Relaxed structures: P2/c MgWO4(110) on Ia-3 In2O3(110)

2 cells of MgWO4(110) on 1 of In2O3(110), with [1-11] along [1-1-1]; the film is strained by +3.4% and −2.0% in the plane and +0.0% along its normal. The learned potential PET-MAD placed the film on the substrate, for up to three pairs of terminations. DFT then relaxed up to 6 Å on each side of the interface, with the rest of the substrate held and the rest of the film rigid, and the same atoms of each slab alone.

The strained slab of P2/c MgWO4(110) alone (24 Mg, 96 O and 24 W atoms), relaxed in r2SCAN+rVV10:
144
Lattice="8.7904 0 0 -2.9301 8.2877 0 0 0 36" pbc="T T F"
O 4.28 3.587 6.572
O -1.58 7.73 6.572
O 2.036 2.5 7.811
O 4.966 6.644 7.811
W 3.693 3.2 8.112
W -2.167 7.344 8.112
O -0.222 0.847 8.533
O 4.673 1.646 8.497
O 2.708 4.991 8.533
O -1.187 5.79 8.497
Mg 6.597 0.982 8.68
Mg 0.737 5.126 8.681
O 2.006 0.197 9.261
O -0.012 3.421 9.31
O 4.936 4.341 9.261
O 2.918 7.565 9.31
W 1.068 1.937 9.608
W 3.998 6.081 9.608
Mg 3.957 0.086 9.688
Mg 6.887 4.23 9.688
O 2.615 2.728 10.232
O 5.545 6.872 10.232
O 6.587 2.161 10.327
O 0.727 6.304 10.327
O 0.461 1.459 11.238
O 3.391 5.603 11.239
O 4.427 0.864 11.455
O -1.433 5.008 11.455
W 6.089 1.628 11.966
Mg 3.11 3.678 11.96
W 0.229 5.772 11.966
Mg -2.75 7.822 11.96
O 6.948 0.072 12.187
O 5.12 3.462 12.231
O 1.087 4.216 12.187
O -0.74 7.606 12.231
O 2.497 1.936 13.016
O 7.287 2.722 12.998
O 5.427 6.08 13.016
O 1.427 6.866 12.998
Mg 0.5 2.471 13.218
Mg 3.43 6.615 13.218
W 3.398 0.411 13.278
W 6.328 4.555 13.278
O 5.046 1.192 13.786
O -0.814 5.336 13.786
O 0.198 0.49 13.91
O 3.128 4.634 13.91
O 5.817 4.028 14.907
O -0.043 8.172 14.907
O 0.966 3.325 15.027
O 3.896 7.469 15.027
W 2.615 4.102 15.537
W 5.545 8.246 15.537
Mg 5.515 2.044 15.596
Mg -0.346 6.188 15.596
O 7.516 1.794 15.814
O 3.519 2.579 15.797
O 1.656 5.938 15.814
O -2.341 6.722 15.797
O 4.88 0.278 16.61
O 0.88 1.064 16.592
O -0.98 4.421 16.61
O 3.81 5.207 16.592
Mg 2.884 0.813 16.812
Mg 5.814 4.957 16.812
W -0.079 2.897 16.872
W 2.851 7.041 16.872
O 1.569 3.677 17.38
O 4.5 7.821 17.38
O 5.511 2.975 17.504
O -0.349 7.119 17.504
O -0.59 2.37 18.501
O 2.34 6.514 18.501
O 3.35 1.667 18.621
O 6.28 5.811 18.621
W 4.999 2.443 19.131
W -0.862 6.587 19.131
Mg 7.898 0.386 19.19
Mg 2.038 4.529 19.19
O 1.109 0.135 19.408
O 5.903 0.92 19.391
O 4.039 4.279 19.408
O 0.042 5.064 19.391
O 1.403 2.763 20.204
O 6.194 3.549 20.186
O 4.333 6.907 20.204
O 0.333 7.693 20.186
Mg -0.593 3.298 20.406
Mg 2.337 7.442 20.406
W 2.305 1.238 20.466
W 5.235 5.382 20.466
O 3.953 2.019 20.974
O -1.908 6.163 20.974
O 7.895 1.317 21.098
O 2.035 5.461 21.098
O 1.793 0.711 22.095
O 4.723 4.855 22.095
O 5.733 0.008 22.215
O -0.127 4.152 22.215
W 7.382 0.785 22.725
W 1.522 4.929 22.725
Mg 4.421 2.871 22.784
Mg -1.439 7.015 22.784
O 6.423 2.621 23.002
O 2.426 3.405 22.985
O 0.562 6.765 23.002
O 5.356 7.549 22.985
O 3.832 1.127 23.812
O -0.204 1.885 23.766
O 6.762 5.271 23.812
O 2.726 6.028 23.766
Mg 1.811 1.665 24.033
W -1.171 3.714 24.032
Mg 4.741 5.809 24.033
W 1.759 7.858 24.032
O 6.352 0.338 24.541
O 0.491 4.481 24.541
O 4.46 3.884 24.757
O -1.401 8.027 24.757
O 7.122 3.179 25.671
O 1.261 7.323 25.671
O 2.306 2.611 25.764
O 5.237 6.755 25.764
Mg 6.82 1.109 26.314
Mg 0.959 5.253 26.314
W 3.853 3.403 26.384
W -2.008 7.546 26.384
O -0.019 0.999 26.743
O 4.93 1.92 26.692
O 2.911 5.142 26.743
O -0.93 6.063 26.692
Mg 4.168 0.213 27.302
Mg 7.098 4.357 27.302
O 2.201 0.351 27.471
O 0.233 3.701 27.502
O 5.131 4.495 27.471
O 3.163 7.845 27.502
W 1.212 2.144 27.893
W 4.142 6.288 27.893
O 2.867 2.84 28.186
O 5.797 6.984 28.186
O 0.623 1.765 29.434
O 3.553 5.908 29.434
